Relaxed structures from a DFT study of the etch step CCl4(g) → CCl3 (on 1 Ga and 1 O) + Cl (on 2 Zn) (CCl4 breaking its C-Cl bond) on bare amorphous InGaZnO4

They can include metastable forms and reference structures, such as a clean host or a free molecule. Learned potentials proposed many of the starting structures, and made any amorphous part.

A slab (CCl4Ga12H6In12O51Zn12), relaxed in r2SCAN+rVV10 with the first 49 atoms held:
98
Lattice="10.829 0 0 0.3179 10.7511 0 0 0 27.5" pbc="T T F"
H 6.159 1.301 6.038
H 9.985 6.903 6
O 6.706 1.677 6.732
H 1.831 8.44 6.737
O 10.09 6.826 6.95
O 8.868 9.608 7.05
H 6.772 5.285 7.134
O 2.513 8.651 7.381
H 3.297 10.146 7.561
Zn 3.717 7.121 7.902
Zn 6.086 3.032 8.03
O 6.423 4.947 7.963
O 2.601 5.678 8.016
In 7.698 0.346 8.124
Zn 0.766 6.134 8.088
Ga 9.493 8.29 8.071
O 3.888 10.652 8.162
O 5.386 7.717 8.442
O 4.489 2.702 9.114
O 0.259 7.92 9.051
O 1.716 3.176 9.243
Zn 1.709 9.127 9.236
Ga 4.83 9.322 9.173
O 7.258 2.042 9.269
In 2.622 1.39 9.402
H 9.552 5.044 9.396
O 10.501 5.272 9.447
O 6.345 10.305 9.376
O 8.415 7.617 9.45
In 3.377 4.463 9.578
In 6.727 6.307 9.645
O 9.246 10.389 9.787
O 0.994 0.127 9.881
O 3.435 8.629 10.243
In 5.629 1.426 10.6
O 8.09 4.944 10.619
O 4.987 5.459 10.582
Ga 10.218 0.599 10.681
O 9.913 2.411 10.734
Zn 8.079 2.971 10.749
In 10.23 7.105 10.838
In 7.68 9.351 10.783
In 0.573 3.853 10.89
O 3.678 0.929 11.12
O 2.184 5.177 11.183
Zn 4.381 7.154 11.381
O 6.287 7.765 11.385
O 6.467 2.804 11.964
Zn 2.419 8.977 11.968
O 6.558 0.066 12.004
O 0.609 8.414 11.992
O 10.433 5.525 12.191
O 8.832 8.295 12.182
Zn 5.69 4.553 12.289
O 1.5 2.469 12.427
Ga 8.699 4.997 12.42
O 9.986 0.286 12.525
Ga 2.925 1.27 12.794
O 3.23 7.308 12.91
Ga 7.123 7.507 13.109
Ga 10.212 9.253 13.087
In 2.363 5.391 13.225
O 7.151 5.656 13.159
O 9.028 3.419 13.307
O 2.863 10.267 13.285
In 10.649 2.019 13.635
O 4.255 4.569 13.6
In 6.408 1.178 13.675
O 4.354 1.685 13.897
O 5.789 8.378 14.23
Zn 3.901 8.456 14.35
O 8.352 7.814 14.55
Ga 4.697 3.289 14.85
O 1.208 4.712 14.814
O 6.536 2.9 14.932
O 10.682 9.601 14.869
O 1.359 1.495 15.032
Ga 8.275 3.392 15.031
Zn 1.899 10.404 15.009
O 7.483 10.633 15.211
O 9.371 1.941 15.376
Ga 7.038 8.891 15.498
Zn 9.035 0.106 15.632
O 2.537 8.719 15.656
O 8.851 4.955 15.844
Zn 0.809 8.099 15.866
Ga 8.594 6.818 16.097
In 1.952 3.082 16.211
Ga 10.746 5.058 16.154
O 3.899 3.341 16.435
O 10.442 6.855 16.491
O 7.428 7.904 16.99
O 0.502 3.883 17.361
Cl 9.291 9.859 18.029
Cl 1.355 9.732 18.237
Cl 10.569 1.554 18.378
C 10.746 10.621 18.83
Cl 10.574 10.406 20.561

A slab (CCl4Ga12H6In12O51Zn12), relaxed in r2SCAN+rVV10 with the first 49 atoms held:
98
Lattice="10.829 0 0 0.3179 10.7511 0 0 0 27.5" pbc="T T F"
H 6.159 1.301 6.038
H 9.985 6.903 6
O 6.706 1.677 6.732
H 1.831 8.44 6.737
O 10.09 6.826 6.95
O 8.868 9.608 7.05
H 6.772 5.285 7.134
O 2.513 8.651 7.381
H 3.297 10.146 7.561
Zn 3.717 7.121 7.902
Zn 6.086 3.032 8.03
O 6.423 4.947 7.963
O 2.601 5.678 8.016
In 7.698 0.346 8.124
Zn 0.766 6.134 8.088
Ga 9.493 8.29 8.071
O 3.888 10.652 8.162
O 5.386 7.717 8.442
O 4.489 2.702 9.114
O 0.259 7.92 9.051
O 1.716 3.176 9.243
Zn 1.709 9.127 9.236
Ga 4.83 9.322 9.173
O 7.258 2.042 9.269
In 2.622 1.39 9.402
H 9.552 5.044 9.396
O 10.501 5.272 9.447
O 6.345 10.305 9.376
O 8.415 7.617 9.45
In 3.377 4.463 9.578
In 6.727 6.307 9.645
O 9.246 10.389 9.787
O 0.994 0.127 9.881
O 3.435 8.629 10.243
In 5.629 1.426 10.6
O 8.09 4.944 10.619
O 4.987 5.459 10.582
Ga 10.218 0.599 10.681
O 9.913 2.411 10.734
Zn 8.079 2.971 10.749
In 10.23 7.105 10.838
In 7.68 9.351 10.783
In 0.573 3.853 10.89
O 3.678 0.929 11.12
O 2.184 5.177 11.183
Zn 4.381 7.154 11.381
O 6.287 7.765 11.385
O 6.467 2.804 11.964
Zn 2.419 8.977 11.968
O 6.555 0.065 11.998
O 0.609 8.41 12
O 10.435 5.526 12.191
O 8.831 8.295 12.18
Zn 5.694 4.552 12.288
O 1.503 2.467 12.431
Ga 8.699 5 12.421
O 9.99 0.284 12.523
Ga 2.928 1.267 12.793
O 3.232 7.313 12.916
Ga 7.117 7.509 13.114
Ga 10.205 9.253 13.088
In 2.369 5.394 13.223
O 7.152 5.656 13.161
O 9.034 3.422 13.303
O 2.858 10.268 13.291
In 10.652 2.015 13.632
O 4.259 4.569 13.603
In 6.408 1.161 13.677
O 4.357 1.681 13.893
O 5.782 8.37 14.237
Zn 3.893 8.473 14.357
O 8.356 7.806 14.548
Ga 4.711 3.284 14.841
O 1.229 4.72 14.823
O 6.547 2.892 14.923
O 10.672 9.601 14.872
Ga 8.286 3.381 15.027
Zn 1.88 10.415 15.01
O 1.356 1.507 15.052
O 7.471 10.604 15.194
O 9.373 1.924 15.354
Ga 7.034 8.863 15.52
Zn 9.014 0.098 15.647
O 2.512 8.735 15.664
Zn 0.81 8.065 15.807
O 8.882 4.927 15.854
Ga 8.581 6.783 16.085
In 1.984 3.092 16.214
Ga 10.774 5.066 16.17
O 3.94 3.297 16.444
O 10.437 6.863 16.483
O 7.383 7.816 16.976
O 0.587 3.939 17.395
Cl 6.922 1.635 18.117
Cl 9.271 10.271 18.05
Cl 9.696 2.319 18.499
C 8.449 1.151 18.835
Cl 8.268 0.812 20.547

A slab (CCl4Ga12H6In12O51Zn12), relaxed in r2SCAN+rVV10 with the first 49 atoms held:
98
Lattice="10.829 0 0 0.3179 10.7511 0 0 0 27.5" pbc="T T F"
H 6.159 1.301 6.038
H 9.985 6.903 6
O 6.706 1.677 6.732
H 1.831 8.44 6.737
O 10.09 6.826 6.95
O 8.868 9.608 7.05
H 6.772 5.285 7.134
O 2.513 8.651 7.381
H 3.297 10.146 7.561
Zn 3.717 7.121 7.902
Zn 6.086 3.032 8.03
O 6.423 4.947 7.963
O 2.601 5.678 8.016
In 7.698 0.346 8.124
Zn 0.766 6.134 8.088
Ga 9.493 8.29 8.071
O 3.888 10.652 8.162
O 5.386 7.717 8.442
O 4.489 2.702 9.114
O 0.259 7.92 9.051
O 1.716 3.176 9.243
Zn 1.709 9.127 9.236
Ga 4.83 9.322 9.173
O 7.258 2.042 9.269
In 2.622 1.39 9.402
H 9.552 5.044 9.396
O 10.501 5.272 9.447
O 6.345 10.305 9.376
O 8.415 7.617 9.45
In 3.377 4.463 9.578
In 6.727 6.307 9.645
O 9.246 10.389 9.787
O 0.994 0.127 9.881
O 3.435 8.629 10.243
In 5.629 1.426 10.6
O 8.09 4.944 10.619
O 4.987 5.459 10.582
Ga 10.218 0.599 10.681
O 9.913 2.411 10.734
Zn 8.079 2.971 10.749
In 10.23 7.105 10.838
In 7.68 9.351 10.783
In 0.573 3.853 10.89
O 3.678 0.929 11.12
O 2.184 5.177 11.183
Zn 4.381 7.154 11.381
O 6.287 7.765 11.385
O 6.467 2.804 11.964
Zn 2.419 8.977 11.968
O 6.562 0.065 12.008
O 0.611 8.412 11.989
O 10.433 5.53 12.191
O 8.832 8.293 12.181
Zn 5.694 4.552 12.288
O 1.505 2.466 12.414
Ga 8.695 5.011 12.415
O 9.989 0.285 12.527
Ga 2.921 1.263 12.793
O 3.234 7.311 12.919
Ga 7.114 7.517 13.12
Ga 10.213 9.25 13.079
In 2.367 5.391 13.225
O 7.148 5.664 13.16
O 9.018 3.421 13.277
O 2.86 10.262 13.289
In 10.655 2.035 13.616
O 4.257 4.566 13.599
In 6.392 1.157 13.687
O 4.346 1.676 13.902
O 5.783 8.39 14.249
Zn 3.89 8.468 14.364
O 8.347 7.821 14.552
Ga 4.69 3.284 14.847
O 1.211 4.689 14.798
O 6.528 2.885 14.927
O 10.667 9.583 14.868
O 1.356 1.494 15.02
Ga 8.261 3.393 14.995
Zn 1.892 10.409 15.016
O 7.473 10.621 15.249
O 9.368 1.952 15.337
Ga 7.034 8.869 15.539
Zn 9.026 0.1 15.552
O 2.514 8.734 15.675
O 8.843 4.938 15.819
Zn 0.807 8.072 15.845
Ga 10.737 5.012 16.137
Ga 8.586 6.792 16.083
In 1.954 3.069 16.22
O 3.9 3.33 16.436
O 10.447 6.815 16.459
O 7.413 7.838 16.995
O 0.465 3.821 17.336
Cl 9.969 0.864 17.87
Cl 10.549 8.803 18.532
C 10.371 10.428 19.227
Cl 0.618 0.075 20.224
Cl 8.886 10.506 20.159

A slab (CCl4Ga12H6In12O51Zn12), relaxed in r2SCAN+rVV10 with the first 49 atoms held:
98
Lattice="10.829 0 0 0.3179 10.7511 0 0 0 27.5" pbc="T T F"
H 6.159 1.301 6.038
H 9.985 6.903 6
O 6.706 1.677 6.732
H 1.831 8.44 6.737
O 10.09 6.826 6.95
O 8.868 9.608 7.05
H 6.772 5.285 7.134
O 2.513 8.651 7.381
H 3.297 10.146 7.561
Zn 3.717 7.121 7.902
Zn 6.086 3.032 8.03
O 6.423 4.947 7.963
O 2.601 5.678 8.016
In 7.698 0.346 8.124
Zn 0.766 6.134 8.088
Ga 9.493 8.29 8.071
O 3.888 10.652 8.162
O 5.386 7.717 8.442
O 4.489 2.702 9.114
O 0.259 7.92 9.051
O 1.716 3.176 9.243
Zn 1.709 9.127 9.236
Ga 4.83 9.322 9.173
O 7.258 2.042 9.269
In 2.622 1.39 9.402
H 9.552 5.044 9.396
O 10.501 5.272 9.447
O 6.345 10.305 9.376
O 8.415 7.617 9.45
In 3.377 4.463 9.578
In 6.727 6.307 9.645
O 9.246 10.389 9.787
O 0.994 0.127 9.881
O 3.435 8.629 10.243
In 5.629 1.426 10.6
O 8.09 4.944 10.619
O 4.987 5.459 10.582
Ga 10.218 0.599 10.681
O 9.913 2.411 10.734
Zn 8.079 2.971 10.749
In 10.23 7.105 10.838
In 7.68 9.351 10.783
In 0.573 3.853 10.89
O 3.678 0.929 11.12
O 2.184 5.177 11.183
Zn 4.381 7.154 11.381
O 6.287 7.765 11.385
O 6.467 2.804 11.964
Zn 2.419 8.977 11.968
O 6.558 0.066 12.003
O 0.609 8.414 11.992
O 10.433 5.525 12.191
O 8.833 8.295 12.182
Zn 5.69 4.552 12.289
O 1.5 2.469 12.427
Ga 8.698 4.997 12.42
O 9.986 0.286 12.526
Ga 2.925 1.27 12.795
O 3.23 7.308 12.911
Ga 7.123 7.507 13.109
Ga 10.212 9.254 13.087
In 2.363 5.391 13.225
O 7.151 5.656 13.159
O 9.027 3.419 13.307
O 2.864 10.266 13.285
In 10.649 2.019 13.634
O 4.255 4.569 13.601
In 6.408 1.179 13.675
O 4.354 1.685 13.897
O 5.79 8.378 14.23
Zn 3.901 8.458 14.349
O 8.353 7.814 14.55
Ga 4.697 3.289 14.85
O 1.208 4.712 14.814
O 6.537 2.901 14.932
O 10.682 9.601 14.869
O 1.359 1.495 15.031
Ga 8.275 3.393 15.031
Zn 1.898 10.403 15.008
O 7.485 10.634 15.21
O 9.372 1.942 15.376
Ga 7.039 8.891 15.498
Zn 9.036 0.107 15.633
O 2.537 8.72 15.657
O 8.852 4.955 15.844
Zn 0.809 8.099 15.867
Ga 8.594 6.818 16.097
In 1.952 3.081 16.211
Ga 10.746 5.058 16.154
O 3.898 3.341 16.435
O 10.442 6.855 16.492
O 7.429 7.905 16.99
O 0.502 3.883 17.361
Cl 9.291 9.859 18.028
Cl 1.354 9.731 18.243
Cl 10.569 1.554 18.377
C 10.744 10.622 18.831
Cl 10.568 10.409 20.562

A slab (CCl4Ga12H6In12O51Zn12), relaxed in r2SCAN+rVV10 with the first 49 atoms held:
98
Lattice="10.829 0 0 0.3179 10.7511 0 0 0 27.5" pbc="T T F"
H 6.159 1.301 6.038
H 9.985 6.903 6
O 6.706 1.677 6.732
H 1.831 8.44 6.737
O 10.09 6.826 6.95
O 8.868 9.608 7.05
H 6.772 5.285 7.134
O 2.513 8.651 7.381
H 3.297 10.146 7.561
Zn 3.717 7.121 7.902
Zn 6.086 3.032 8.03
O 6.423 4.947 7.963
O 2.601 5.678 8.016
In 7.698 0.346 8.124
Zn 0.766 6.134 8.088
Ga 9.493 8.29 8.071
O 3.888 10.652 8.162
O 5.386 7.717 8.442
O 4.489 2.702 9.114
O 0.259 7.92 9.051
O 1.716 3.176 9.243
Zn 1.709 9.127 9.236
Ga 4.83 9.322 9.173
O 7.258 2.042 9.269
In 2.622 1.39 9.402
H 9.552 5.044 9.396
O 10.501 5.272 9.447
O 6.345 10.305 9.376
O 8.415 7.617 9.45
In 3.377 4.463 9.578
In 6.727 6.307 9.645
O 9.246 10.389 9.787
O 0.994 0.127 9.881
O 3.435 8.629 10.243
In 5.629 1.426 10.6
O 8.09 4.944 10.619
O 4.987 5.459 10.582
Ga 10.218 0.599 10.681
O 9.913 2.411 10.734
Zn 8.079 2.971 10.749
In 10.23 7.105 10.838
In 7.68 9.351 10.783
In 0.573 3.853 10.89
O 3.678 0.929 11.12
O 2.184 5.177 11.183
Zn 4.381 7.154 11.381
O 6.287 7.765 11.385
O 6.467 2.804 11.964
Zn 2.419 8.977 11.968
O 6.555 0.065 11.998
O 0.609 8.41 12.001
O 10.435 5.526 12.191
O 8.831 8.295 12.18
Zn 5.694 4.553 12.288
O 1.504 2.467 12.431
Ga 8.699 5 12.42
O 9.989 0.283 12.523
Ga 2.929 1.267 12.793
O 3.233 7.313 12.916
Ga 7.117 7.509 13.114
Ga 10.205 9.253 13.089
In 2.369 5.395 13.222
O 7.152 5.657 13.161
O 9.034 3.422 13.303
O 2.859 10.267 13.291
In 10.652 2.015 13.631
O 4.259 4.569 13.603
In 6.409 1.162 13.677
O 4.358 1.681 13.893
O 5.783 8.371 14.237
Zn 3.893 8.475 14.356
O 8.358 7.807 14.547
Ga 4.711 3.285 14.841
O 1.229 4.719 14.822
O 6.547 2.893 14.922
O 10.672 9.601 14.873
O 1.358 1.507 15.05
Ga 8.287 3.381 15.027
Zn 1.879 10.415 15.01
O 7.471 10.605 15.194
O 9.375 1.925 15.355
Ga 7.035 8.864 15.52
Zn 9.015 0.099 15.647
O 2.513 8.736 15.664
Zn 0.812 8.065 15.808
O 8.883 4.928 15.853
Ga 8.583 6.784 16.084
In 1.985 3.092 16.213
Ga 10.774 5.066 16.169
O 3.94 3.296 16.444
O 10.438 6.863 16.483
O 7.386 7.818 16.976
O 0.589 3.94 17.395
Cl 6.919 1.64 18.117
Cl 9.265 10.273 18.052
Cl 9.694 2.32 18.499
C 8.445 1.153 18.835
Cl 8.265 0.818 20.549

A slab (CCl4Ga12H6In12O51Zn12), relaxed in r2SCAN+rVV10 with the first 49 atoms held:
98
Lattice="10.829 0 0 0.3179 10.7511 0 0 0 27.5" pbc="T T F"
H 6.159 1.301 6.038
H 9.985 6.903 6
O 6.706 1.677 6.732
H 1.831 8.44 6.737
O 10.09 6.826 6.95
O 8.868 9.608 7.05
H 6.772 5.285 7.134
O 2.513 8.651 7.381
H 3.297 10.146 7.561
Zn 3.717 7.121 7.902
Zn 6.086 3.032 8.03
O 6.423 4.947 7.963
O 2.601 5.678 8.016
In 7.698 0.346 8.124
Zn 0.766 6.134 8.088
Ga 9.493 8.29 8.071
O 3.888 10.652 8.162
O 5.386 7.717 8.442
O 4.489 2.702 9.114
O 0.259 7.92 9.051
O 1.716 3.176 9.243
Zn 1.709 9.127 9.236
Ga 4.83 9.322 9.173
O 7.258 2.042 9.269
In 2.622 1.39 9.402
H 9.552 5.044 9.396
O 10.501 5.272 9.447
O 6.345 10.305 9.376
O 8.415 7.617 9.45
In 3.377 4.463 9.578
In 6.727 6.307 9.645
O 9.246 10.389 9.787
O 0.994 0.127 9.881
O 3.435 8.629 10.243
In 5.629 1.426 10.6
O 8.09 4.944 10.619
O 4.987 5.459 10.582
Ga 10.218 0.599 10.681
O 9.913 2.411 10.734
Zn 8.079 2.971 10.749
In 10.23 7.105 10.838
In 7.68 9.351 10.783
In 0.573 3.853 10.89
O 3.678 0.929 11.12
O 2.184 5.177 11.183
Zn 4.381 7.154 11.381
O 6.287 7.765 11.385
O 6.467 2.804 11.964
Zn 2.419 8.977 11.968
O 6.561 0.067 12.004
O 0.609 8.414 11.991
O 10.433 5.525 12.191
O 8.832 8.295 12.182
Zn 5.69 4.553 12.289
O 1.5 2.467 12.426
Ga 8.698 4.998 12.42
O 9.987 0.286 12.526
Ga 2.925 1.269 12.795
O 3.23 7.309 12.911
Ga 7.122 7.508 13.11
Ga 10.213 9.254 13.087
In 2.364 5.393 13.225
O 7.151 5.657 13.159
O 9.027 3.42 13.307
O 2.868 10.264 13.288
In 10.648 2.02 13.634
O 4.255 4.57 13.6
In 6.407 1.179 13.675
O 4.354 1.685 13.898
O 5.789 8.379 14.231
Zn 3.899 8.467 14.347
O 8.351 7.815 14.55
Ga 4.697 3.289 14.85
O 1.209 4.713 14.814
O 6.536 2.901 14.932
O 10.683 9.601 14.868
O 1.359 1.497 15.031
Ga 8.275 3.393 15.031
Zn 1.897 10.405 15.01
O 7.483 10.634 15.212
O 9.373 1.943 15.376
Ga 7.037 8.892 15.5
Zn 9.035 0.107 15.628
O 2.537 8.723 15.66
O 8.852 4.956 15.843
Zn 0.811 8.097 15.867
Ga 8.594 6.819 16.097
In 1.951 3.083 16.211
Ga 10.747 5.06 16.153
O 3.898 3.341 16.435
O 10.442 6.857 16.49
O 7.43 7.905 16.992
O 0.503 3.888 17.362
Cl 9.301 9.857 18.033
Cl 1.367 9.753 18.239
Cl 10.561 1.563 18.385
C 10.75 10.628 18.834
Cl 10.583 10.408 20.565
